Relaxed structures from a DFT study of Nb on Si's site at the Frank partial of vacancy type in Si (Fd-3m)

They can include metastable forms and reference structures, such as a clean host or a free molecule. Learned potentials proposed many of the starting structures, and made any amorphous part.

The defect in the dipole's cell (NbSi615, charge -1), relaxed in r2SCAN:
616
Lattice="21.269 -20.057 -2.2998 19.0102 20.057 1.6686 0 0 15.3992" pbc="T T T"
Si 34.026 -6.046 -0.58
Si 34.031 -3.648 -0.603
Si 36.269 -2.791 -0.611
Si 31.849 -7.053 -0.546
Si 29.632 -3.231 -0.538
Si 22.986 -13.387 -0.358
Si 23.019 -11.035 -0.364
Si 29.708 -10.598 -0.444
Si 25.249 -10.165 -0.391
Si 25.284 -7.807 -0.391
Si 20.736 -7.296 -0.357
Si 27.477 -6.812 -0.421
Si 20.737 -4.988 -0.354
Si 27.515 -4.442 -0.401
Si 16.358 -4.163 -0.351
Si 22.935 -4.211 -0.361
Si 18.64 -1.133 -0.395
Si 18.424 -17.28 -0.331
Si 20.7 -16.526 -0.341
Si 20.729 -14.176 -0.338
Si 16.173 -13.326 -0.297
Si 16.192 -10.962 -0.291
Si 18.474 -10.342 -0.327
Si 18.497 -8.022 -0.336
Si 14.024 -6.875 -0.294
Si 14.049 -4.54 -0.332
Si 22.774 -1.928 -0.306
Si 11.758 -9.711 -0.194
Si 11.734 -7.322 -0.163
Si 24.882 -1.112 -0.249
Si 24.92 1.16 -0.202
Si 7.358 -6.047 -0.082
Si 7.394 -3.63 -0.04
Si 9.666 -2.883 -0.047
Si 2.815 -0.376 0.048
Si 27.213 1.343 -0.043
Si 7.319 0.44 0.135
Si 9.558 -0.347 0.246
Si 32.984 -0.44 1.243
Si 30.755 0.328 1.176
Si 32.917 -2.88 1.338
Si 13.208 -1.364 1.269
Si 39.699 -0.378 1.317
Si 37.451 0.392 1.302
Si 30.727 -6.357 1.406
Si 30.758 -3.944 1.382
Si 15.489 -1.138 1.419
Si 30.606 2.893 1.388
Si 32.873 3.648 1.374
Si 32.909 6.07 1.413
Si 26.363 -13.26 1.541
Si 26.39 -10.885 1.53
Si 28.573 -9.891 1.493
Si 28.611 -7.506 1.492
Si 24.123 -7.136 1.54
Si 26.317 -3.855 1.533
Si 15.472 1.128 1.499
Si 28.545 7.376 1.503
Si 28.516 9.757 1.529
Si 21.855 -17.288 1.581
Si 24.114 -16.49 1.572
Si 17.308 -14.128 1.62
Si 24.133 -14.128 1.565
Si 19.586 -13.425 1.594
Si 19.617 -11.085 1.593
Si 21.871 -10.316 1.567
Si 15.104 -10.095 1.642
Si 21.896 -7.982 1.564
Si 15.108 -7.749 1.627
Si 17.397 -7.241 1.592
Si 17.425 -4.943 1.578
Si 24.128 -4.806 1.554
Si 19.643 -4.224 1.572
Si 12.976 -3.649 1.592
Si 19.623 -1.918 1.555
Si 21.763 -1.148 1.611
Si 21.748 1.154 1.641
Si 17.585 1.946 1.555
Si 23.946 4.183 1.628
Si 26.247 4.566 1.589
Si 19.563 5.003 1.644
Si 26.261 6.905 1.588
Si 21.78 8.044 1.635
Si 21.795 10.363 1.64
Si 24.074 10.997 1.604
Si 24.09 13.356 1.621
Si 12.831 -10.645 1.714
Si 26.092 -1.559 1.682
Si 23.899 1.908 1.713
Si 17.367 4.222 1.663
Si 12.78 4.414 1.735
Si 19.546 7.311 1.661
Si 14.991 7.802 1.71
Si 15.019 10.163 1.717
Si 17.246 11.042 1.684
Si 17.274 13.395 1.687
Si 19.529 14.19 1.663
Si 19.558 16.54 1.674
Si 21.832 17.298 1.663
Si 8.414 -6.986 1.829
Si 10.661 -6.363 1.787
Si 10.67 -3.945 1.835
Si 12.801 6.793 1.753
Si 10.559 10.597 1.773
Si 3.973 -3.542 1.912
Si 6.248 -2.798 1.902
Si 3.992 2.801 1.947
Si 10.697 3.143 1.933
Si 6.229 3.66 1.938
Si 6.235 6.054 1.912
Si 8.415 7.054 1.879
Si 6.197 -0.386 2.034
Si 27.717 0.143 1.997
Si 3.957 0.409 1.986
Si 10.588 0.677 2.229
Si 29.707 -0.686 3.024
Si 12.643 -0.111 3.138
Si 36.28 -2.792 3.245
Si 36.317 -0.397 3.222
Si 34.084 0.398 3.186
Si 31.866 -7.075 3.324
Si 34.036 -6.056 3.277
Si 34.049 -3.66 3.263
Si 29.591 -3.156 3.27
Si 34.018 2.814 3.285
Si 36.289 3.565 3.272
Si 29.616 3.974 3.346
Si 29.712 -10.606 3.411
Si 27.474 -6.799 3.422
Si 27.506 -4.421 3.437
Si 16.474 -1.899 3.374
Si 14.277 1.583 3.435
Si 29.617 6.397 3.394
Si 31.86 7.022 3.354
Si 18.433 -17.281 3.52
Si 20.705 -16.526 3.509
Si 20.73 -14.176 3.515
Si 22.987 -13.386 3.493
Si 23.02 -11.034 3.488
Si 18.474 -10.343 3.524
Si 25.25 -10.162 3.459
Si 18.496 -8.023 3.514
Si 25.284 -7.802 3.459
Si 20.735 -7.297 3.493
Si 20.734 -4.99 3.495
Si 14.043 -4.545 3.52
Si 16.349 -4.168 3.503
Si 22.934 -4.212 3.487
Si 22.767 -1.931 3.541
Si 18.617 -1.135 3.475
Si 18.555 1.165 3.501
Si 20.692 1.938 3.542
Si 27.308 3.689 3.527
Si 22.864 4.969 3.548
Si 25.165 7.795 3.505
Si 25.166 10.137 3.514
Si 27.442 10.685 3.467
Si 16.172 -13.326 3.554
Si 16.192 -10.963 3.559
Si 14.02 -6.879 3.558
Si 24.875 -1.109 3.596
Si 13.983 3.862 3.633
Si 20.65 4.244 3.566
Si 16.169 4.811 3.601
Si 16.16 7.14 3.625
Si 22.881 7.267 3.553
Si 18.384 7.992 3.595
Si 18.398 10.326 3.602
Si 13.877 10.884 3.648
Si 20.651 11.101 3.572
Si 13.901 13.263 3.641
Si 20.677 13.441 3.582
Si 16.129 14.136 3.616
Si 22.953 14.153 3.554
Si 16.148 16.5 3.613
Si 18.406 17.301 3.602
Si 11.756 -9.712 3.657
Si 11.73 -7.324 3.687
Si 24.847 1.158 3.687
Si 11.665 7.489 3.691
Si 11.698 9.88 3.691
Si 7.358 -6.046 3.769
Si 7.395 -3.63 3.811
Si 9.668 -2.884 3.804
Si 9.558 6.321 3.802
Si 2.815 -0.377 3.901
Si 0.565 0.393 3.882
Si 27.121 1.397 3.85
Si 7.367 2.876 3.866
Si 9.55 3.89 3.852
Si 7.32 0.44 3.983
Si 9.559 -0.347 4.094
Si 30.708 0.352 5.004
Si 13.204 -1.363 5.123
Si 32.949 -0.431 5.079
Si 30.716 -6.323 5.239
Si 30.729 -3.891 5.205
Si 32.906 -2.869 5.179
Si 39.694 -0.379 5.171
Si 37.443 0.391 5.161
Si 30.599 2.901 5.24
Si 32.872 3.647 5.227
Si 28.573 -9.883 5.339
Si 28.61 -7.494 5.334
Si 15.483 -1.139 5.282
Si 32.908 6.068 5.263
Si 28.546 7.357 5.341
Si 21.853 -17.287 5.434
Si 24.113 -16.489 5.424
Si 24.134 -14.126 5.415
Si 19.58 -13.427 5.445
Si 26.364 -13.257 5.39
Si 19.613 -11.087 5.445
Si 26.391 -10.881 5.379
Si 21.869 -10.317 5.417
Si 21.894 -7.983 5.415
Si 17.396 -7.242 5.443
Si 24.121 -7.135 5.39
Si 17.424 -4.944 5.429
Si 24.126 -4.806 5.403
Si 19.643 -4.225 5.423
Si 26.314 -3.852 5.383
Si 12.975 -3.65 5.444
Si 19.637 -1.919 5.411
Si 15.478 1.127 5.377
Si 26.226 4.624 5.419
Si 26.248 6.946 5.422
Si 28.519 9.745 5.372
Si 24.071 11 5.446
Si 17.3 -14.133 5.473
Si 15.101 -10.098 5.492
Si 15.106 -7.753 5.477
Si 26.065 -1.56 5.533
Si 21.782 -1.144 5.474
Si 21.668 1.156 5.486
Si 17.593 1.944 5.454
Si 17.361 4.22 5.516
Si 23.93 4.202 5.473
Si 19.554 5.002 5.497
Si 19.545 7.31 5.514
Si 21.781 8.041 5.488
Si 21.795 10.361 5.49
Si 17.246 11.041 5.534
Si 17.273 13.394 5.538
Si 24.09 13.358 5.467
Si 19.529 14.189 5.514
Si 19.557 16.54 5.525
Si 21.831 17.296 5.514
Si 12.827 -10.65 5.564
Si 10.66 -6.367 5.638
Si 23.79 1.933 5.556
Si 12.781 4.415 5.585
Si 12.801 6.795 5.604
Si 14.991 7.802 5.56
Si 15.018 10.164 5.567
Si 10.567 10.583 5.633
Si 8.415 -6.994 5.677
Si 10.67 -3.947 5.687
Si 8.417 7.049 5.732
Si 3.974 -3.546 5.762
Si 6.247 -2.798 5.752
Si 27.672 0.147 5.824
Si 3.959 0.409 5.836
Si 3.99 2.801 5.798
Si 10.697 3.143 5.783
Si 6.228 3.659 5.788
Si 6.236 6.053 5.763
Si 6.199 -0.386 5.883
Si 10.58 0.678 6.077
Si 29.65 -0.665 6.868
Si 12.628 -0.114 6.989
Si 34.036 0.391 7.042
Si 34.025 -6.046 7.126
Si 34.028 -3.652 7.114
Si 29.576 -3.133 7.115
Si 36.265 -2.79 7.095
Si 36.284 -0.396 7.073
Si 34.023 2.805 7.13
Si 36.288 3.559 7.116
Si 31.843 -7.039 7.173
Si 16.487 -1.897 7.228
Si 29.599 3.966 7.202
Si 29.61 6.389 7.246
Si 31.852 7.017 7.203
Si 22.987 -13.385 7.343
Si 23.02 -11.032 7.338
Si 29.709 -10.598 7.259
Si 25.249 -10.159 7.309
Si 25.286 -7.799 7.308
Si 20.733 -7.297 7.344
Si 27.475 -6.797 7.267
Si 20.735 -4.989 7.346
Si 27.509 -4.421 7.282
Si 22.935 -4.21 7.337
Si 18.634 -1.134 7.333
Si 14.253 1.583 7.289
Si 27.277 3.759 7.334
Si 25.152 7.818 7.347
Si 27.441 10.673 7.314
Si 18.421 -17.281 7.373
Si 20.698 -16.526 7.361
Si 20.729 -14.175 7.365
Si 16.155 -13.336 7.406
Si 16.184 -10.973 7.409
Si 18.468 -10.346 7.374
Si 18.493 -8.027 7.365
Si 14.019 -6.882 7.408
Si 14.046 -4.546 7.371
Si 16.354 -4.167 7.356
Si 22.794 -1.927 7.408
Si 18.615 1.167 7.392
Si 20.643 4.237 7.417
Si 22.847 4.962 7.401
Si 22.878 7.263 7.41
Si 18.385 7.994 7.447
Si 25.159 10.151 7.361
Si 20.652 11.102 7.423
Si 20.678 13.441 7.432
Si 22.955 14.149 7.406
Si 11.751 -9.721 7.508
Si 11.729 -7.329 7.538
Si 24.902 -1.092 7.476
Si 24.722 1.177 7.512
Si 26.961 1.5 7.548
Si 20.77 1.934 7.467
Si 13.983 3.865 7.485
Si 16.171 4.816 7.456
Si 16.16 7.144 7.477
Si 11.666 7.487 7.547
Si 18.399 10.327 7.453
Si 13.879 10.882 7.502
Si 13.903 13.259 7.5
Si 16.13 14.135 7.47
Si 16.149 16.499 7.471
Si 18.407 17.3 7.456
Si 7.358 -6.049 7.617
Si 11.7 9.877 7.553
Si 7.394 -3.632 7.659
Si 9.666 -2.884 7.654
Si 2.816 -0.378 7.75
Si 0.566 0.393 7.731
Si 7.367 2.875 7.716
Si 9.551 3.889 7.703
Si 9.559 6.319 7.655
Si 7.318 0.439 7.834
Si 9.556 -0.348 7.944
Si 32.89 -0.44 8.942
Si 30.605 0.32 8.909
Si 32.886 -2.87 9.039
Si 13.2 -1.365 8.971
Si 39.689 -0.379 9.015
Si 37.436 0.391 9.002
Si 30.698 -6.29 9.101
Si 30.688 -3.845 9.08
Si 15.479 -1.138 9.127
Si 30.594 2.851 9.075
Si 32.863 3.631 9.057
Si 32.887 6.048 9.112
Si 26.364 -13.257 9.239
Si 26.391 -10.881 9.227
Si 28.572 -9.88 9.188
Si 28.605 -7.49 9.185
Si 24.126 -7.124 9.239
Si 24.144 -4.791 9.247
Si 26.329 -3.822 9.22
Si 15.463 1.128 9.22
Si 26.172 4.68 9.218
Si 28.531 7.345 9.192
Si 28.515 9.737 9.226
Si 21.853 -17.287 9.282
Si 24.113 -16.49 9.272
Si 17.3 -14.131 9.32
Si 24.134 -14.127 9.264
Si 19.58 -13.425 9.293
Si 19.615 -11.085 9.293
Si 21.87 -10.312 9.267
Si 15.076 -10.126 9.341
Si 21.901 -7.977 9.263
Si 15.094 -7.772 9.327
Si 17.389 -7.25 9.293
Si 17.429 -4.948 9.281
Si 19.652 -4.221 9.276
Si 12.974 -3.651 9.293
Si 19.657 -1.912 9.267
Si 26.239 -1.503 9.347
Si 21.806 -1.134 9.335
Si 17.574 1.947 9.297
Si 23.909 4.165 9.316
Si 26.23 6.987 9.266
Si 21.782 8.045 9.341
Si 21.795 10.363 9.342
Si 24.074 10.993 9.306
Si 24.091 13.352 9.322
Si 12.793 -10.696 9.413
Si 21.844 1.169 9.407
Si 17.368 4.225 9.37
Si 12.78 4.413 9.437
Si 19.566 5.003 9.356
Si 19.547 7.311 9.366
Si 14.992 7.803 9.412
Si 15.02 10.164 9.42
Si 17.248 11.041 9.385
Si 17.276 13.394 9.389
Si 19.531 14.188 9.364
Si 19.559 16.539 9.376
Si 21.833 17.295 9.365
Si 8.414 -6.992 9.526
Si 10.66 -6.367 9.488
Si 10.669 -3.948 9.536
Si 12.803 6.791 9.456
Si 10.556 10.606 9.481
Si 3.975 -3.546 9.613
Si 6.248 -2.8 9.602
Si 27.543 0.519 9.596
Si 24.029 1.894 9.577
Si 3.992 2.801 9.648
Si 10.697 3.142 9.634
Si 6.229 3.66 9.637
Si 6.236 6.054 9.612
Si 8.416 7.054 9.58
Si 6.198 -0.387 9.733
Si 3.958 0.408 9.685
Si 10.579 0.676 9.928
Si 29.499 -0.582 10.838
Si 12.627 -0.116 10.838
Si 36.266 -2.79 10.941
Si 36.29 -0.397 10.916
Si 34.047 0.398 10.864
Si 31.85 -7.052 11.006
Si 34.026 -6.044 10.976
Si 34.029 -3.646 10.962
Si 29.485 -3.103 10.996
Si 34.002 2.809 10.972
Si 36.275 3.562 10.973
Si 29.558 3.827 11.018
Si 29.709 -10.598 11.106
Si 27.455 -6.811 11.115
Si 27.474 -4.444 11.138
Si 16.479 -1.9 11.071
Si 14.251 1.582 11.14
Si 27.084 3.707 11.119
Si 29.512 6.303 11.108
Si 31.784 6.945 11.051
Si 18.423 -17.282 11.219
Si 20.698 -16.528 11.209
Si 20.727 -14.178 11.212
Si 22.984 -13.39 11.191
Si 16.157 -13.334 11.25
Si 23.016 -11.039 11.186
Si 18.474 -10.336 11.221
Si 25.243 -10.169 11.156
Si 18.508 -8.012 11.212
Si 25.275 -7.814 11.156
Si 20.752 -7.271 11.191
Si 20.776 -4.954 11.192
Si 14.044 -4.548 11.218
Si 16.352 -4.168 11.202
Si 22.985 -4.151 11.184
Si 22.923 -1.847 11.234
Si 18.623 -1.135 11.171
Si 18.595 1.165 11.221
Si 25.162 7.797 11.228
Si 25.164 10.137 11.226
Si 27.441 10.676 11.163
Si 16.187 -10.966 11.257
Si 14.018 -6.883 11.256
Si 25.058 -0.979 11.288
Si 20.745 1.932 11.28
Si 13.983 3.864 11.336
Si 20.665 4.239 11.274
Si 16.17 4.816 11.306
Si 22.879 4.964 11.258
Si 16.161 7.144 11.328
Si 22.881 7.263 11.261
Si 18.385 7.994 11.298
Si 18.4 10.327 11.304
Si 13.876 10.887 11.35
Si 20.653 11.102 11.275
Si 13.898 13.266 11.347
Si 20.679 13.441 11.283
Si 16.127 14.137 11.317
Si 22.955 14.149 11.257
Si 16.145 16.501 11.316
Si 18.404 17.301 11.303
Si 11.752 -9.722 11.354
Si 11.729 -7.331 11.386
Si 25.513 1.295 11.377
Si 11.664 7.49 11.391
Si 11.698 9.88 11.393
Si 7.358 -6.049 11.468
Si 7.394 -3.632 11.509
Si 9.666 -2.885 11.504
Si 9.558 6.321 11.503
Si 2.815 -0.377 11.597
Si 0.564 0.393 11.577
Si 7.366 2.876 11.565
Si 9.55 3.89 11.552
Si 7.317 0.44 11.683
Nb 28.2 1.546 11.723
Si 9.555 -0.348 11.794
Si 13.199 -1.368 12.819
Si 32.94 -0.397 12.782
Si 30.67 0.329 12.799
Si 37.442 0.391 12.846
Si 30.708 -6.315 12.927
Si 30.706 -3.886 12.882
Si 32.882 -2.846 12.877
Si 39.693 -0.378 12.863
Si 32.846 3.627 12.915
Si 28.571 -9.879 13.036
Si 28.603 -7.49 13.029
Si 15.478 -1.139 12.974
Si 30.553 2.918 12.996
Si 32.884 6.049 12.959
Si 21.853 -17.287 13.131
Si 24.113 -16.49 13.122
Si 24.134 -14.127 13.113
Si 19.578 -13.428 13.14
Si 26.363 -13.257 13.089
Si 19.611 -11.089 13.141
Si 26.39 -10.881 13.076
Si 21.864 -10.322 13.114
Si 21.89 -7.991 13.113
Si 17.404 -7.234 13.139
Si 24.112 -7.153 13.09
Si 17.439 -4.935 13.125
Si 24.118 -4.831 13.108
Si 19.662 -4.214 13.116
Si 26.298 -3.91 13.099
Si 12.974 -3.654 13.141
Si 19.671 -1.907 13.09
Si 21.823 -1.137 13.138
Si 15.465 1.126 13.068
Si 17.578 1.945 13.137
Si 26.235 4.603 13.148
Si 28.531 7.353 13.053
Si 28.515 9.741 13.07
Si 17.299 -14.131 13.166
Si 15.106 -10.091 13.191
Si 15.113 -7.746 13.175
Si 21.878 1.163 13.155
Si 24.075 1.89 13.163
Si 17.37 4.223 13.217
Si 23.948 4.171 13.18
Si 19.567 5.004 13.201
Si 26.245 6.932 13.153
Si 19.548 7.311 13.216
Si 21.784 8.043 13.191
Si 21.796 10.362 13.193
Si 17.246 11.043 13.234
Si 24.075 10.992 13.161
Si 17.274 13.396 13.236
Si 24.091 13.352 13.174
Si 19.529 14.19 13.213
Si 19.557 16.54 13.223
Si 21.832 17.297 13.213
Si 12.834 -10.645 13.262
Si 10.66 -6.368 13.336
Si 26.097 -1.634 13.259
Si 12.778 4.417 13.285
Si 12.8 6.795 13.303
Si 14.99 7.805 13.26
Si 15.018 10.165 13.266
Si 10.559 10.599 13.323
Si 8.414 -6.993 13.376
Si 10.669 -3.949 13.385
Si 8.415 7.054 13.429
Si 3.974 -3.544 13.462
Si 6.248 -2.798 13.451
Si 3.958 0.409 13.534
Si 3.991 2.802 13.497
Si 10.696 3.143 13.482
Si 6.228 3.66 13.487
Si 6.236 6.054 13.462
Si 6.198 -0.386 13.583
Si 27.827 -0.096 13.597
Si 10.577 0.677 13.776
Si 29.771 -0.815 14.688
Si 12.624 -0.118 14.685
Si 34.078 0.396 14.728
Si 36.313 -0.397 14.766
Si 34.007 2.807 14.83
Si 36.279 3.562 14.817
Si 16.492 -1.894 14.912
Si 29.605 4.019 14.927
Si 31.858 7.023 14.903
Si 18.637 1.168 15.04
Si 14.244 1.582 14.982
Si 29.609 6.426 14.964
Si 27.442 10.676 15.013
Si 20.799 1.932 15.071
Si 27.312 3.658 15.063
Si 20.664 4.236 15.117
Si 22.874 4.957 15.103
Si 22.885 7.257 15.109
Si 25.165 7.789 15.082
Si 18.383 7.996 15.144
Si 25.167 10.131 15.076
Si 20.651 11.104 15.123
Si 20.677 13.443 15.131
Si 22.954 14.152 15.106
Si 13.982 3.865 15.182
Si 16.17 4.817 15.151
Si 16.159 7.145 15.174
Si 11.664 7.489 15.241
Si 11.697 9.88 15.241
Si 18.399 10.329 15.152
Si 13.876 10.884 15.198
Si 13.9 13.262 15.193
Si 16.127 14.137 15.166
Si 16.147 16.501 15.163
Si 18.405 17.301 15.152
Si 0.566 0.393 15.427
Si 7.366 2.876 15.415
Si 9.55 3.89 15.401
Si 9.557 6.321 15.352
